Relaxed structures: Pm-3m NdB6(111) on Fm-3m NdSe(100)

3 cells of NdB6(111) on 5 of NdSe(100), with [10-1] along [001]; the film is strained by +2.1% and −1.7% in the plane and −0.1% along its normal. The learned potential PET-MAD placed the film on the substrate, for up to three pairs of terminations. DFT then relaxed up to 6 Å on each side of the interface, with the rest of the substrate held and the rest of the film rigid, and the same atoms of each slab alone.

The interface (90 B, 35 Nd and 20 Se atoms), relaxed in r2SCAN+rVV10:
145
Lattice="4.2116 4.2116 0 -12.6349 8.4233 0 0 0 35.84" pbc="T T F"
Se -0.001 0.007 6.716
Se -4.212 4.219 6.716
Se -0.001 4.219 6.716
Se -8.424 8.431 6.716
Se -4.212 8.431 6.716
Nd -2.108 2.113 7.034
Nd 2.104 2.113 7.034
Nd -6.319 6.325 7.034
Nd -2.108 6.325 7.034
Nd -6.319 10.536 7.034
Nd -0.001 0.003 9.908
Se -2.106 2.109 9.948
Se 2.106 2.109 9.948
Nd -4.212 4.214 9.908
Nd -0.001 4.214 9.908
Se -6.318 6.321 9.948
Se -2.106 6.321 9.948
Nd -8.424 8.426 9.908
Nd -4.212 8.426 9.908
Se -6.318 10.533 9.948
Nd -10.437 10.602 12.834
Nd -2.034 2.199 12.887
Nd -6.447 6.198 12.889
Nd -2.146 6.306 12.878
Nd -6.377 10.498 12.879
Se 0.073 0.106 12.963
Se -4.249 4.193 13.006
Se 0.082 4.3 12.991
Se -4.348 8.31 12.981
Se -8.471 8.37 13.01
Se -10.199 10.829 15.714
Se -2.266 6.237 15.833
Se -6.598 10.421 15.843
Se -1.785 2.335 15.874
Se -6.651 5.851 15.91
Nd 0.292 4.47 16.08
Nd -4.763 8.132 16.149
Nd -4.203 3.969 16.191
Nd -12.265 8.789 16.166
Nd -8.672 8.126 16.812
B 0.562 6.198 18.533
B -10.638 8.978 18.52
B 1.527 2.174 18.619
B -1.019 6.6 18.638
B -6.555 8.158 18.611
B 0.409 1.019 18.741
B -4.958 7.688 18.742
B -5.325 9.267 18.722
B -4.09 3.573 18.757
Nd -1.123 3.419 19.215
Nd -6.591 5.058 19.169
Nd -7.824 10.714 19.256
B 2.01 3.525 19.431
B 1.548 5.211 19.422
B 3.239 4.78 19.474
B -3.621 4.944 19.528
B -2.359 6.168 19.476
B -9.134 6.433 19.486
B -4.018 6.645 19.524
B -7.893 7.698 19.501
B -9.616 8.125 19.504
B -1.707 1.273 20.932
B 2.982 3.798 20.904
B 1.275 4.229 20.887
B -2.602 5.21 20.944
B -8.175 6.684 20.941
B -9.868 7.11 20.949
B -4.287 5.686 20.974
B -3.007 6.904 20.953
B -8.635 8.372 20.957
Nd -0.06 6.825 21.399
Nd -5.628 8.292 21.373
Nd -11.253 9.661 21.375
B -1.252 2.561 21.902
B 0.01 3.816 21.877
B -1.682 4.27 21.919
B -5.574 5.262 21.918
B -7.268 5.713 21.912
B -2.612 8.218 21.894
B -8.221 9.644 21.908
B -6.968 10.896 21.9
B -8.687 11.334 21.91
B -0.236 2.847 23.316
B -1.928 3.295 23.341
B -5.849 4.268 23.326
B -0.671 4.544 23.327
B -6.293 5.96 23.343
B -3.33 8.921 23.334
B -7.242 9.899 23.326
B -8.936 10.339 23.342
B -7.695 11.593 23.336
Nd 2.344 4.501 23.773
Nd -3.271 5.905 23.773
Nd -8.887 7.309 23.773
B 0.709 1.927 24.294
B -3.224 2.892 24.288
B -4.907 3.331 24.294
B -0.259 5.857 24.286
B -5.875 7.261 24.286
B -4.627 8.508 24.288
B -11.49 8.665 24.286
B -6.311 8.947 24.294
B -10.243 9.912 24.288
B 0.434 0.947 25.732
B 1.688 2.201 25.732
B -3.927 3.605 25.732
B 0.722 6.125 25.729
B -0.97 6.563 25.732
B -4.894 7.528 25.729
B -6.586 7.967 25.732
B -10.509 8.932 25.729
B -5.331 9.22 25.732
Nd -0.926 3.553 26.154
Nd -6.542 4.957 26.154
Nd -7.946 10.572 26.154
B 2.097 3.514 26.703
B 3.332 4.75 26.705
B -3.518 4.918 26.703
B 1.663 5.184 26.72
B -2.283 6.154 26.705
B -9.134 6.322 26.703
B -3.953 6.588 26.72
B -7.899 7.558 26.705
B -9.568 7.992 26.72
B -1.573 1.221 28.198
B 3.071 3.779 28.178
B 1.414 4.208 28.195
B -2.544 5.183 28.178
B -4.201 5.612 28.195
B -8.16 6.587 28.178
B -2.977 6.836 28.198
B -9.817 7.015 28.195
B -8.593 8.24 28.198
Nd 0.024 6.81 28.517
Nd -5.592 8.214 28.517
Nd -11.208 9.618 28.517
B -1.125 2.617 28.93
B 0.02 3.758 28.931
B -1.534 4.169 28.922
B -5.595 5.162 28.931
B -7.149 5.573 28.922
B -2.529 8.232 28.93
B -8.145 9.636 28.93
B -6.999 10.777 28.931
B -8.553 11.188 28.922

The strained slab of Pm-3m NdB6(111) alone (90 B and 15 Nd atoms), relaxed in r2SCAN+rVV10:
105
Lattice="4.2116 4.2116 0 -12.6349 8.4233 0 0 0 24" pbc="T T F"
B 0.399 1.076 6.909
B 1.541 2.22 6.906
B -4.074 3.624 6.906
B 0.557 6.275 6.915
B -1.004 6.692 6.909
B -5.059 7.679 6.915
B -6.62 8.096 6.909
B -10.675 9.083 6.915
B -5.478 9.239 6.906
Nd -0.996 3.603 7.427
Nd -6.611 5.008 7.427
Nd -8.015 10.623 7.427
B 1.998 3.597 7.669
B 3.234 4.83 7.673
B -3.617 5.002 7.669
B 1.554 5.275 7.704
B -2.382 6.234 7.673
B -9.233 6.405 7.669
B -4.061 6.679 7.704
B -7.997 7.638 7.673
B -9.677 8.083 7.704
B -1.662 1.319 9.143
B 2.986 3.84 9.124
B 1.296 4.278 9.143
B -2.629 5.244 9.124
B -4.319 5.682 9.143
B -8.245 6.647 9.124
B -3.066 6.935 9.143
B -9.935 7.086 9.143
B -8.681 8.339 9.143
Nd -0.045 6.875 9.69
Nd -5.661 8.279 9.69
Nd -11.276 9.683 9.69
B -1.247 2.608 10.108
B 0.007 3.862 10.107
B -1.698 4.311 10.116
B -5.608 5.266 10.107
B -7.314 5.715 10.116
B -2.651 8.224 10.108
B -8.267 9.628 10.108
B -7.012 10.881 10.107
B -8.718 11.331 10.116
B -0.261 2.877 11.531
B -1.956 3.32 11.544
B -5.876 4.281 11.531
B -0.706 4.57 11.542
B -6.321 5.974 11.542
B -3.36 8.936 11.544
B -7.28 9.896 11.531
B -8.976 10.34 11.544
B -7.725 11.589 11.542
Nd 2.314 4.511 11.98
Nd -3.302 5.915 11.98
Nd -8.917 7.319 11.98
B 0.678 1.938 12.501
B -3.254 2.903 12.496
B -4.937 3.342 12.501
B -0.29 5.868 12.493
B -5.905 7.271 12.493
B -4.658 8.518 12.496
B -11.521 8.675 12.493
B -6.341 8.957 12.501
B -10.274 9.922 12.496
B 0.403 0.958 13.939
B 1.658 2.211 13.939
B -3.958 3.615 13.939
B 0.691 6.135 13.936
B -1.001 6.573 13.939
B -4.924 7.539 13.936
B -6.616 7.977 13.939
B -10.54 8.943 13.936
B -5.361 9.231 13.939
Nd -0.957 3.563 14.361
Nd -6.572 4.967 14.361
Nd -7.976 10.583 14.361
B 2.067 3.525 14.91
B 3.302 4.761 14.912
B -3.549 4.929 14.91
B 1.633 5.195 14.927
B -2.314 6.165 14.912
B -9.164 6.333 14.91
B -3.983 6.598 14.927
B -7.929 7.569 14.912
B -9.598 8.002 14.927
B -1.604 1.231 16.406
B 3.041 3.789 16.385
B 1.384 4.218 16.402
B -2.575 5.193 16.385
B -4.232 5.622 16.402
B -8.19 6.597 16.385
B -3.008 6.847 16.406
B -9.847 7.026 16.402
B -8.623 8.251 16.406
Nd -0.007 6.821 16.724
Nd -5.622 8.225 16.724
Nd -11.238 9.629 16.724
B -1.156 2.627 17.137
B -0.01 3.768 17.138
B -1.564 4.179 17.129
B -5.626 5.172 17.138
B -7.18 5.583 17.129
B -2.56 8.243 17.137
B -8.175 9.647 17.137
B -7.03 10.788 17.138
B -8.584 11.199 17.129
